Relaxed structures from a DFT study of the reaction In-O-H* + Hf(NMe2)4 → In-O-Hf(NMe2)3* + HNMe2 (next cycle's ligand exchange; following O-H* + InMe3 → O-InMe2* + CH4 and then O-InMe2* + H2O → O-InMe(OH)* + CH4 and then O-InMe(OH)* + H2O → O-In(OH)2* + CH4; the grafted In is bonded to one O and one OH of the surface) on α-cristobalite SiO2(101) with 4.9 single silanols per nm²

They can include metastable forms and reference structures, such as a clean host or a free molecule. Learned potentials proposed many of the starting structures, and made any amorphous part.

A slab (H17InO66Si32), relaxed in r2SCAN+rVV10 with the first 40 atoms held:
116
Lattice="12.8567 0 0 -2.0524 12.6918 0 0 0 30" pbc="T T F"
H 7.08 2.814 6
H 3.353 5.987 6
H -0.375 9.16 6
H 8.755 12.333 6
H 1.73 0.184 6.474
H 10.859 3.357 6.474
H 7.132 6.53 6.474
H 3.405 9.703 6.474
O 5.86 1.102 7.332
O 2.133 4.275 7.332
O 11.262 7.448 7.332
O 7.535 10.621 7.332
Si 6.589 2.542 7.355
Si 2.862 5.715 7.355
Si -0.866 8.888 7.355
Si 8.264 12.061 7.355
Si 2.254 0.294 7.843
O 9.266 0.518 7.774
Si 11.383 3.467 7.843
O 5.539 3.691 7.774
Si 7.656 6.64 7.843
O 1.812 6.864 7.774
Si 3.929 9.813 7.843
O 10.942 10.037 7.774
O 0 2.816 7.898
O 9.129 5.989 7.898
O 5.402 9.162 7.898
O 1.675 12.335 7.898
Si 5.232 0.017 8.345
O 2.383 1.84 8.29
Si 1.505 3.19 8.345
O 11.512 5.013 8.29
Si 10.634 6.363 8.345
O 7.785 8.186 8.29
Si 6.907 9.536 8.345
O 4.058 11.358 8.29
O 7.806 2.577 8.414
O 4.078 5.75 8.414
O 0.351 8.923 8.414
O 9.48 12.096 8.414
Si 9.109 1.721 8.848
Si 1.646 8.063 8.849
Si 10.775 11.237 8.846
O 10.408 2.677 8.865
Si 5.377 4.896 8.861
O 6.683 5.845 8.862
O 2.953 9.015 8.865
O -0.775 12.188 8.864
O 5.254 0.63 9.847
O 1.545 3.825 9.826
O 10.649 7.005 9.825
O 6.978 10.143 9.835
O 1.413 7.472 10.332
O 10.519 10.657 10.325
O 8.94 1.145 10.351
O 5.184 4.375 10.381
O 0.114 2.131 11.225
O 9.232 5.318 11.243
O 5.527 8.441 11.229
O 1.738 11.636 11.217
Si 4.577 0.351 11.288
Si 0.894 3.551 11.272
Si 10.003 6.743 11.276
Si 6.324 9.846 11.27
O -0.135 4.745 11.619
O 8.977 7.933 11.645
O 5.298 11.068 11.569
O 3.614 1.572 11.696
Si 11.066 10.834 11.836
Si 9.441 1.356 11.876
Si 5.659 4.553 11.923
Si 1.916 7.664 11.856
O -0.34 10.147 11.946
O 3.388 7.03 12.033
O 10.907 0.746 12.136
O 7.138 3.938 12.119
O 2.055 9.223 12.246
O -1.623 12.394 12.22
O 9.508 2.91 12.284
Si 1.166 10.584 12.333
O 5.754 0.286 12.428
Si 12.47 1.085 12.364
O 2.048 3.554 12.399
Si 8.684 4.298 12.382
O 5.749 6.101 12.396
O 11.177 6.744 12.385
Si 4.898 7.478 12.382
O 7.439 9.877 12.436
Si 5.096 12.217 12.664
O 8.379 0.541 12.805
Si 3.371 2.719 12.825
Si -0.37 5.876 12.755
O 0.9 6.876 12.839
Si 8.8 9.059 12.805
O 10.03 10.102 12.83
O 4.642 3.721 12.861
O -0.144 1.75 13.831
O 8.861 4.975 13.85
O 5.04 8.32 13.761
O 1.268 11.235 13.782
O 4.867 11.432 14.13
H 0.759 1.694 14.176
H 9.766 5.068 14.176
O -0.712 5.167 14.18
H 5.302 10.563 14.201
O 3.017 2.097 14.268
H -0.361 4.283 14.328
O 8.705 8.4 14.275
H 8.279 7.542 14.357
H 4.334 8.467 14.424
H 3.647 1.548 14.786
In 2.825 11.302 15.032
O 3.419 9.474 15.643
O 4.649 0.46 15.759
H 2.731 8.977 16.094
H 5.376 0.803 16.285

A slab (C8H41HfInN4O66Si32), relaxed in r2SCAN+rVV10 with the first 40 atoms held:
153
Lattice="12.8567 0 0 -2.0524 12.6918 0 0 0 30" pbc="T T F"
H 7.08 2.814 6
H 3.353 5.987 6
H -0.375 9.16 6
H 8.755 12.333 6
H 1.73 0.184 6.474
H 10.859 3.357 6.474
H 7.132 6.53 6.474
H 3.405 9.703 6.474
O 5.86 1.102 7.332
O 2.133 4.275 7.332
O 11.262 7.448 7.332
O 7.535 10.621 7.332
Si 6.589 2.542 7.355
Si 2.862 5.715 7.355
Si -0.866 8.888 7.355
Si 8.264 12.061 7.355
Si 2.254 0.294 7.843
O 9.266 0.518 7.774
Si 11.383 3.467 7.843
O 5.539 3.691 7.774
Si 7.656 6.64 7.843
O 1.812 6.864 7.774
Si 3.929 9.813 7.843
O 10.942 10.037 7.774
O 0 2.816 7.898
O 9.129 5.989 7.898
O 5.402 9.162 7.898
O 1.675 12.335 7.898
Si 5.232 0.017 8.345
O 2.383 1.84 8.29
Si 1.505 3.19 8.345
O 11.512 5.013 8.29
Si 10.634 6.363 8.345
O 7.785 8.186 8.29
Si 6.907 9.536 8.345
O 4.058 11.358 8.29
O 7.806 2.577 8.414
O 4.078 5.75 8.414
O 0.351 8.923 8.414
O 9.48 12.096 8.414
Si 10.775 11.236 8.85
Si 9.109 1.72 8.851
O 10.407 2.678 8.865
Si 5.379 4.893 8.854
O 6.68 5.85 8.863
Si 1.649 8.065 8.854
O 2.954 9.018 8.863
O -0.776 12.189 8.865
O 5.233 0.649 9.834
O 1.529 3.826 9.825
O 10.655 7.013 9.819
O 6.943 10.189 9.82
O 1.461 7.482 10.35
O 10.527 10.647 10.33
O 8.946 1.14 10.355
O 5.204 4.331 10.36
O 9.211 5.332 11.226
O 5.48 8.51 11.193
Si 4.559 0.414 11.286
O 0.108 2.147 11.259
Si 0.877 3.573 11.276
Si 9.989 6.752 11.257
Si 6.275 9.92 11.254
O 1.734 11.689 11.264
O -0.155 4.776 11.603
O 8.959 7.945 11.607
O 5.255 11.121 11.615
O 3.588 1.643 11.657
Si 11.068 10.824 11.846
Si 9.439 1.359 11.883
Si 5.677 4.538 11.896
Si 1.93 7.704 11.885
O -0.329 10.168 11.98
O 3.411 7.094 12.125
O 10.901 0.75 12.163
O 7.151 3.932 12.151
O -1.649 12.385 12.229
O 9.528 2.922 12.262
O 5.799 6.111 12.271
Si 4.954 7.479 12.332
O 2.054 9.262 12.263
O 5.759 0.42 12.392
Si 12.467 1.088 12.39
O 2.033 3.617 12.4
Si 8.701 4.303 12.375
O 11.153 6.772 12.378
O 7.42 9.933 12.397
Si 1.177 10.632 12.383
Si -0.383 5.908 12.738
Si 8.748 9.073 12.75
Si 5.044 12.289 12.705
O 8.372 0.57 12.824
Si 3.353 2.768 12.817
O 0.893 6.896 12.833
O 10.025 10.057 12.829
O 4.632 3.77 12.852
O 8.947 4.987 13.835
O 5.191 8.228 13.777
O 1.266 11.258 13.832
O -0.129 1.727 13.862
H 0.789 1.707 14.175
O 3.018 2.13 14.249
H 9.861 4.951 14.152
O -0.777 5.205 14.156
H 6.078 8.119 14.151
O 8.385 8.367 14.175
O 4.75 11.576 14.18
H 5.224 10.75 14.347
H -0.272 4.43 14.425
H 8.798 7.518 14.368
H -1.168 7.973 14.675
H -0.037 9.333 14.698
H 3.727 1.625 14.756
H 2.234 5.117 15.007
H 3.851 8.928 14.984
H 4.503 6.034 15.219
C -0.735 8.756 15.312
In 2.64 11.443 15.308
H 5.709 1.15 15.441
O 4.83 0.779 15.547
H 11.298 9.432 15.592
O 3.358 9.458 15.629
C 2.033 5.517 16.015
H 0.963 5.713 16.093
C 4.205 6.431 16.203
N 2.793 6.727 16.264
H 4.808 7.321 16.406
N -0.079 8.2 16.476
H -0.243 11.176 16.548
H 2.295 4.72 16.73
H 11.428 6.595 16.703
H 4.487 5.664 16.943
Hf 1.886 8.474 16.887
N 1.74 10.826 17.187
C -1.003 7.429 17.282
C 0.428 11.466 17.357
H 0.516 12.562 17.358
H 11.013 8.046 17.635
H 3.629 10.837 18.145
H -0.499 7.009 18.155
C 2.646 11.306 18.248
H 2.773 12.395 18.21
H -0.036 11.176 18.308
H 3.565 6.63 18.827
N 2.047 8.072 18.881
H 2.258 11.047 19.238
H 0.453 9.375 19.324
C 2.917 7.128 19.546
C 1.148 8.698 19.827
H 2.338 6.354 20.074
H 3.551 7.62 20.3
H 0.542 7.945 20.356
H 1.683 9.274 20.598

A slab (C8H41HfInN4O66Si32), relaxed in r2SCAN+rVV10 with the first 40 atoms held:
153
Lattice="12.8567 0 0 -2.0524 12.6918 0 0 0 30" pbc="T T F"
H 7.08 2.814 6
H 3.353 5.987 6
H -0.375 9.16 6
H 8.755 12.333 6
H 1.73 0.184 6.474
H 10.859 3.357 6.474
H 7.132 6.53 6.474
H 3.405 9.703 6.474
O 5.86 1.102 7.332
O 2.133 4.275 7.332
O 11.262 7.448 7.332
O 7.535 10.621 7.332
Si 6.589 2.542 7.355
Si 2.862 5.715 7.355
Si -0.866 8.888 7.355
Si 8.264 12.061 7.355
Si 2.254 0.294 7.843
O 9.266 0.518 7.774
Si 11.383 3.467 7.843
O 5.539 3.691 7.774
Si 7.656 6.64 7.843
O 1.812 6.864 7.774
Si 3.929 9.813 7.843
O 10.942 10.037 7.774
O 0 2.816 7.898
O 9.129 5.989 7.898
O 5.402 9.162 7.898
O 1.675 12.335 7.898
Si 5.232 0.017 8.345
O 2.383 1.84 8.29
Si 1.505 3.19 8.345
O 11.512 5.013 8.29
Si 10.634 6.363 8.345
O 7.785 8.186 8.29
Si 6.907 9.536 8.345
O 4.058 11.358 8.29
O 7.806 2.577 8.414
O 4.078 5.75 8.414
O 0.351 8.923 8.414
O 9.48 12.096 8.414
Si 10.775 11.235 8.849
Si 9.108 1.719 8.855
O 10.407 2.677 8.864
Si 5.379 4.894 8.855
O 6.68 5.85 8.863
Si 1.65 8.065 8.853
O 2.955 9.019 8.863
O -0.777 12.189 8.865
O 5.228 0.655 9.831
O 1.519 3.82 9.829
O 10.654 7.013 9.818
O 6.951 10.19 9.818
O 1.465 7.484 10.349
O 10.528 10.637 10.326
O 8.944 1.143 10.36
O 5.204 4.341 10.363
O 9.221 5.324 11.226
O 5.48 8.515 11.189
Si 6.276 9.926 11.248
O 1.711 11.704 11.249
Si 4.553 0.42 11.283
O 0.093 2.159 11.287
Si 0.871 3.581 11.285
Si 9.987 6.75 11.255
O -0.15 4.794 11.61
O 8.951 7.939 11.601
O 5.256 11.127 11.596
O 3.592 1.655 11.663
Si 11.062 10.821 11.843
Si 9.427 1.352 11.895
Si 5.676 4.55 11.899
Si 1.934 7.719 11.882
O -0.334 10.169 11.99
O 3.412 7.109 12.135
O 10.89 0.745 12.176
O 7.149 3.945 12.152
O 2.059 9.28 12.25
O -1.657 12.384 12.214
O 9.515 2.915 12.279
O 5.799 6.123 12.279
Si 4.956 7.492 12.335
O 5.75 0.404 12.386
Si 12.456 1.082 12.403
O 2.031 3.625 12.405
Si 8.701 4.303 12.38
O 11.149 6.782 12.377
O 7.417 9.933 12.395
Si 1.173 10.645 12.374
Si -0.38 5.932 12.74
Si 8.743 9.068 12.745
Si 5.032 12.276 12.706
O 8.358 0.559 12.832
Si 3.355 2.781 12.819
O 0.895 6.921 12.835
O 10.019 10.053 12.825
O 4.628 3.79 12.855
O 8.949 5.001 13.834
O 5.194 8.25 13.779
O 1.277 11.273 13.822
O -0.137 1.679 13.89
H 6.086 8.148 14.145
H 0.785 1.688 14.188
H 9.86 4.949 14.16
O -0.77 5.254 14.171
O 8.383 8.354 14.168
H 5.136 10.61 14.208
O 4.744 11.494 14.151
O 3.022 2.153 14.258
H 8.768 7.486 14.334
H -0.17 4.599 14.54
H -0.026 9.233 14.633
H 3.743 1.657 14.749
H -1.225 7.935 14.695
H 3.798 8.886 15.02
H 2.079 5.053 15.2
H 4.344 6.008 15.233
C -0.766 8.746 15.275
In 2.659 11.437 15.289
O 4.903 0.776 15.4
H 11.299 9.484 15.477
O 3.298 9.431 15.646
H 5.498 1.145 16.054
C 1.911 5.517 16.189
C 4.092 6.429 16.22
H 0.845 5.724 16.297
N 2.684 6.734 16.337
H 4.705 7.32 16.377
H -0.248 11.213 16.372
N -0.164 8.253 16.495
H 11.283 6.712 16.789
H 2.194 4.762 16.94
Hf 1.8 8.512 16.912
H 4.403 5.679 16.966
N 1.685 10.871 17.155
C 0.363 11.51 17.225
H 0.447 12.606 17.219
C -1.137 7.571 17.322
H 10.89 8.238 17.601
H -0.168 11.227 18.142
H -0.676 7.197 18.238
H 3.51 10.918 18.231
H 2.643 12.474 18.196
C 2.521 11.383 18.254
H 3.496 6.74 18.895
N 1.954 8.156 18.914
H 2.071 11.16 19.227
H 0.348 9.457 19.323
C 2.838 7.241 19.603
C 1.046 8.795 19.843
H 2.272 6.469 20.147
H 3.462 7.762 20.345
H 0.443 8.05 20.386
H 1.574 9.391 20.603

A slab (C8H41HfInN4O66Si32), relaxed in r2SCAN+rVV10 with the first 40 atoms held:
153
Lattice="12.8567 0 0 -2.0524 12.6918 0 0 0 30" pbc="T T F"
H 7.08 2.814 6
H 3.353 5.987 6
H -0.375 9.16 6
H 8.755 12.333 6
H 1.73 0.184 6.474
H 10.859 3.357 6.474
H 7.132 6.53 6.474
H 3.405 9.703 6.474
O 5.86 1.102 7.332
O 2.133 4.275 7.332
O 11.262 7.448 7.332
O 7.535 10.621 7.332
Si 6.589 2.542 7.355
Si 2.862 5.715 7.355
Si -0.866 8.888 7.355
Si 8.264 12.061 7.355
Si 2.254 0.294 7.843
O 9.266 0.518 7.774
Si 11.383 3.467 7.843
O 5.539 3.691 7.774
Si 7.656 6.64 7.843
O 1.812 6.864 7.774
Si 3.929 9.813 7.843
O 10.942 10.037 7.774
O 0 2.816 7.898
O 9.129 5.989 7.898
O 5.402 9.162 7.898
O 1.675 12.335 7.898
Si 5.232 0.017 8.345
O 2.383 1.84 8.29
Si 1.505 3.19 8.345
O 11.512 5.013 8.29
Si 10.634 6.363 8.345
O 7.785 8.186 8.29
Si 6.907 9.536 8.345
O 4.058 11.358 8.29
O 7.806 2.577 8.414
O 4.078 5.75 8.414
O 0.351 8.923 8.414
O 9.48 12.096 8.414
Si 10.774 11.238 8.848
Si 9.106 1.718 8.853
O 10.408 2.675 8.866
Si 5.377 4.898 8.861
O 6.688 5.84 8.862
Si 1.648 8.063 8.85
O 2.951 9.018 8.865
O -0.775 12.188 8.865
O 5.251 0.64 9.84
O 1.562 3.814 9.831
O 10.633 6.99 9.834
O 6.994 10.186 9.808
O 1.436 7.459 10.336
O 10.517 10.669 10.336
O 8.928 1.139 10.355
O 5.173 4.401 10.386
O 5.553 8.449 11.147
O 0.105 2.136 11.227
Si 6.313 9.87 11.225
O 1.729 11.681 11.249
Si 4.594 0.382 11.293
Si 0.901 3.546 11.271
O 9.261 5.324 11.334
Si 10.016 6.755 11.304
O 5.265 11.073 11.514
O -0.122 4.755 11.595
O 3.647 1.624 11.686
O 9.003 7.95 11.683
Si 1.962 7.683 11.849
Si 11.071 10.844 11.845
Si 9.408 1.33 11.89
Si 5.654 4.612 11.923
O -0.333 10.17 11.95
O 10.89 0.748 12.14
O 7.114 3.946 12.114
O 3.435 7.073 12.067
O 2.053 9.245 12.216
O -1.638 12.405 12.245
O 9.462 2.884 12.307
Si 1.175 10.608 12.35
O 5.779 0.322 12.413
Si 12.448 1.093 12.363
O 2.031 3.549 12.428
Si 8.655 4.282 12.423
O 5.777 6.151 12.399
O 11.228 6.777 12.382
Si 4.959 7.567 12.399
O 7.45 9.94 12.371
Si -0.33 5.886 12.731
Si 5.072 12.171 12.666
O 8.374 0.483 12.822
Si 3.388 2.748 12.828
Si 8.775 9.111 12.799
O 4.615 3.807 12.871
O 0.961 6.863 12.851
O 10.055 10.093 12.854
O 5.098 8.438 13.725
O -0.172 1.784 13.828
O 1.263 11.199 13.819
O 8.778 4.89 13.923
H 5.098 10.354 13.979
O 4.824 11.302 14.071
H 0.734 1.725 14.164
H -0.493 4.192 14.171
O -0.638 5.147 14.158
H 9.648 5.184 14.213
O 3.099 2.116 14.283
O 8.571 8.5 14.286
H 7.687 8.152 14.449
H 4.096 8.757 14.545
H 2.623 6.416 14.594
H 3.783 1.536 14.726
H -1.151 7.893 14.686
H -0.08 9.308 14.655
H 4.517 5.085 15.136
O 3.345 9.155 15.241
In 2.783 11.258 15.151
C -0.659 8.65 15.307
H 5.791 0.979 15.386
H 4.874 6.812 15.351
O 4.923 0.586 15.512
H 2.341 4.23 15.591
N 2.832 6.305 15.588
C 4.272 5.981 15.714
H -1.459 9.248 15.765
H 0.977 5.344 15.862
C 2.027 5.162 16.072
N 0.187 8.04 16.32
H 11.754 6.397 16.599
Hf 2.156 8.315 16.616
H -0.029 10.906 16.605
H 4.489 5.792 16.765
H 2.178 5.065 17.15
N 1.997 10.553 17.083
C -0.583 7.165 17.186
C 0.683 11.126 17.399
H 0.747 12.215 17.513
H 4.857 8.142 17.698
H 11.516 7.724 17.754
H 0.06 6.644 17.901
H 3.957 10.591 17.891
C 2.957 10.974 18.117
H 3.018 12.068 18.178
H 0.291 10.713 18.339
N 2.909 7.768 18.418
C 4.344 7.859 18.623
H 4.769 6.902 18.955
H 2.667 10.589 19.102
H 4.594 8.611 19.385
H 1.146 7.439 19.522
C 2.23 7.415 19.647
H 2.509 6.409 19.994
H 2.482 8.117 20.455

A slab (C8H41HfInN4O66Si32), relaxed in r2SCAN+rVV10 with the first 40 atoms held:
153
Lattice="12.8567 0 0 -2.0524 12.6918 0 0 0 30" pbc="T T F"
H 7.08 2.814 6
H 3.353 5.987 6
H -0.375 9.16 6
H 8.755 12.333 6
H 1.73 0.184 6.474
H 10.859 3.357 6.474
H 7.132 6.53 6.474
H 3.405 9.703 6.474
O 5.86 1.102 7.332
O 2.133 4.275 7.332
O 11.262 7.448 7.332
O 7.535 10.621 7.332
Si 6.589 2.542 7.355
Si 2.862 5.715 7.355
Si -0.866 8.888 7.355
Si 8.264 12.061 7.355
Si 2.254 0.294 7.843
O 9.266 0.518 7.774
Si 11.383 3.467 7.843
O 5.539 3.691 7.774
Si 7.656 6.64 7.843
O 1.812 6.864 7.774
Si 3.929 9.813 7.843
O 10.942 10.037 7.774
O 0 2.816 7.898
O 9.129 5.989 7.898
O 5.402 9.162 7.898
O 1.675 12.335 7.898
Si 5.232 0.017 8.345
O 2.383 1.84 8.29
Si 1.505 3.19 8.345
O 11.512 5.013 8.29
Si 10.634 6.363 8.345
O 7.785 8.186 8.29
Si 6.907 9.536 8.345
O 4.058 11.358 8.29
O 7.806 2.577 8.414
O 4.078 5.75 8.414
O 0.351 8.923 8.414
O 9.48 12.096 8.414
Si 9.11 1.721 8.847
O 10.407 2.68 8.864
Si 5.377 4.893 8.851
O 6.68 5.848 8.863
Si 1.65 8.063 8.853
O 2.952 9.02 8.863
Si 10.778 11.237 8.85
O -0.775 12.192 8.864
O 5.237 0.637 9.837
O 1.541 3.857 9.809
O 10.642 7.008 9.827
O 6.925 10.162 9.832
O 8.96 1.137 10.349
O 5.192 4.313 10.347
O 1.46 7.467 10.341
O 10.552 10.667 10.341
O 0.126 2.177 11.224
Si 4.593 0.428 11.302
Si 0.879 3.61 11.251
O 9.175 5.413 11.292
Si 9.995 6.809 11.29
O 5.46 8.565 11.334
Si 6.29 9.948 11.293
O 1.773 11.708 11.359
O 3.611 1.665 11.634
O -0.161 4.797 11.588
O 9.009 8.037 11.64
O 5.306 11.196 11.621
Si -1.747 10.866 11.85
Si 9.475 1.405 11.861
Si 5.691 4.548 11.869
Si 1.959 7.683 11.868
O -0.297 10.192 11.99
O 10.933 0.784 12.149
O 7.148 3.892 12.109
O 3.424 7.042 12.096
O 9.573 2.977 12.188
O 5.834 6.113 12.225
O 2.095 9.245 12.229
O -1.593 12.437 12.209
O 5.802 0.481 12.392
Si 12.496 1.123 12.359
O 2.04 3.653 12.373
Si 8.683 4.314 12.374
O 11.171 6.786 12.4
Si 4.954 7.459 12.418
O 7.456 9.993 12.41
Si 1.213 10.599 12.427
Si -0.366 5.918 12.743
Si 5.097 12.364 12.707
O 8.413 0.659 12.836
Si 3.361 2.804 12.762
O 0.909 6.908 12.832
Si 8.797 9.159 12.797
O 4.636 3.806 12.851
O 10.067 10.151 12.858
O -0.096 1.79 13.828
O 8.824 4.884 13.888
O 5.233 7.984 13.916
O 1.298 11.131 13.919
H 0.83 1.768 14.118
O 3.036 2.161 14.208
H -0.409 4.254 14.232
O -0.665 5.181 14.166
H 9.701 5.168 14.172
O 4.837 11.669 14.192
O 8.604 8.508 14.267
H 7.747 8.093 14.419
H 4.617 8.57 14.44
H 5.335 10.869 14.41
H 3.728 1.508 14.58
H 6.492 2.603 14.85
H 6.581 4.364 15.079
O 4.811 0.751 15.345
In 2.791 11.353 15.26
O 3.839 9.573 15.463
H 4.422 3.428 15.571
C 6.445 3.406 15.584
H 3.503 9.021 16.174
N 5.145 3.35 16.288
H 7.246 3.28 16.313
H 2.052 2.632 16.443
H 7.501 0.433 16.469
H 0.187 12.088 16.535
H 5.184 5.439 16.688
Hf 4.747 1.213 17.221
C 5.009 4.491 17.207
H 0.367 10.448 17.169
C 0.638 11.499 17.337
N 2.099 11.687 17.357
C 7.696 0.581 17.535
C 1.891 2.486 17.514
H 8.532 1.29 17.622
H 1.015 1.83 17.634
H 4.015 4.487 17.65
H 1.623 3.461 17.951
H 5.748 4.389 18.004
H 5.985 12.315 17.953
N 3.07 1.924 18.136
N 6.51 1.075 18.219
H 2.416 9.81 18.315
H 0.187 11.815 18.286
C 2.685 10.871 18.418
H 3.773 10.953 18.406
H 2.329 11.191 19.408
C 6.778 1.323 19.618
C 2.893 1.722 19.556
H 7.6 2.041 19.747
H 2.013 1.098 19.775
H 3.76 1.212 19.994
H 5.9 1.741 20.119
H 2.762 2.671 20.099
H 7.065 0.403 20.15

A slab (C6H34HfInN3O66Si32), relaxed in r2SCAN+rVV10 with the first 40 atoms held:
143
Lattice="12.8567 0 0 -2.0524 12.6918 0 0 0 30" pbc="T T F"
H 7.08 2.814 6
H 3.353 5.987 6
H -0.375 9.16 6
H 8.755 12.333 6
H 1.73 0.184 6.474
H 10.859 3.357 6.474
H 7.132 6.53 6.474
H 3.405 9.703 6.474
O 5.86 1.102 7.332
O 2.133 4.275 7.332
O 11.262 7.448 7.332
O 7.535 10.621 7.332
Si 6.589 2.542 7.355
Si 2.862 5.715 7.355
Si -0.866 8.888 7.355
Si 8.264 12.061 7.355
Si 2.254 0.294 7.843
O 9.266 0.518 7.774
Si 11.383 3.467 7.843
O 5.539 3.691 7.774
Si 7.656 6.64 7.843
O 1.812 6.864 7.774
Si 3.929 9.813 7.843
O 10.942 10.037 7.774
O 0 2.816 7.898
O 9.129 5.989 7.898
O 5.402 9.162 7.898
O 1.675 12.335 7.898
Si 5.232 0.017 8.345
O 2.383 1.84 8.29
Si 1.505 3.19 8.345
O 11.512 5.013 8.29
Si 10.634 6.363 8.345
O 7.785 8.186 8.29
Si 6.907 9.536 8.345
O 4.058 11.358 8.29
O 7.806 2.577 8.414
O 4.078 5.75 8.414
O 0.351 8.923 8.414
O 9.48 12.096 8.414
Si 1.644 8.064 8.849
Si 9.108 1.72 8.854
O 10.408 2.675 8.866
Si 5.377 4.898 8.858
O 6.685 5.845 8.862
O 2.954 9.013 8.866
Si 10.778 11.237 8.851
O -0.775 12.192 8.864
O 5.234 0.63 9.848
O 1.541 3.836 9.816
O 10.654 6.998 9.828
O 6.993 10.143 9.832
O 1.382 7.481 10.329
O 10.56 10.662 10.341
O 8.931 1.153 10.363
O 5.185 4.379 10.377
O 0.117 2.12 11.205
O 5.526 8.447 11.219
Si 4.577 0.352 11.299
Si 0.88 3.549 11.251
O 9.256 5.299 11.254
Si 10.015 6.732 11.281
Si 6.33 9.844 11.263
O 1.757 11.624 11.257
O 5.296 11.062 11.544
O -0.17 4.728 11.591
O 8.984 7.918 11.648
O 3.598 1.561 11.717
Si 1.919 7.645 11.845
Si 9.421 1.341 11.897
Si 5.655 4.565 11.918
O 3.393 7.004 11.946
Si 11.079 10.842 11.865
O -0.323 10.177 12.037
O 10.9 0.755 12.145
O 7.134 3.956 12.123
O 9.477 2.892 12.329
O 2.047 9.194 12.276
O -1.636 12.404 12.256
O 5.773 0.307 12.416
Si 12.462 1.099 12.364
O 2.038 3.579 12.37
Si 8.68 4.296 12.394
O 5.736 6.107 12.408
O 11.189 6.742 12.395
Si 4.88 7.489 12.368
O 7.443 9.869 12.431
Si 1.204 10.58 12.39
Si -0.366 5.851 12.741
Si 5.083 12.182 12.667
O 8.38 0.494 12.825
Si 3.35 2.74 12.815
O 4.639 3.718 12.844
O 0.922 6.826 12.828
Si 8.799 9.048 12.803
O 10.027 10.094 12.833
O 4.902 8.335 13.744
O -0.148 1.808 13.814
O 1.359 11.225 13.838
O 8.859 4.996 13.856
H 5.024 10.38 14.058
O 4.801 11.338 14.09
H 0.76 1.767 14.152
H -0.406 4.196 14.242
O -0.69 5.115 14.161
H 9.766 5.058 14.186
O 2.97 2.172 14.272
H 8.399 7.451 14.299
O 8.69 8.368 14.266
H 4.154 5.4 14.563
H 4.489 7.868 14.61
H 3.669 1.727 14.819
H 2.52 6.009 14.89
H -0.48 7.824 15.053
In 2.841 11.585 15.128
H 0.46 9.309 15.236
C 3.502 5.83 15.332
O 4.813 0.846 15.574
H 6.074 6.457 15.598
C -0.027 8.501 15.788
N 4.064 7.079 15.856
H 3.393 5.066 16.115
H 5.421 1.17 16.241
C 5.411 6.842 16.386
H -0.849 8.938 16.373
O 3.157 10.177 16.483
H -0.126 5.967 16.614
N 0.918 7.799 16.641
H 5.848 7.773 16.757
Hf 2.825 8.367 16.996
H 5.409 6.112 17.205
C 0.28 6.693 17.33
H 0.989 6.168 17.976
H -0.55 7.037 17.964
H 3.188 5.976 18.658
N 3.361 8.058 18.925
C 3.405 6.708 19.446
H 3.711 10.045 19.49
H 4.4 6.463 19.844
C 3.743 9.041 19.916
H 2.676 6.549 20.254
H 4.762 8.863 20.288
H 3.07 9.021 20.785
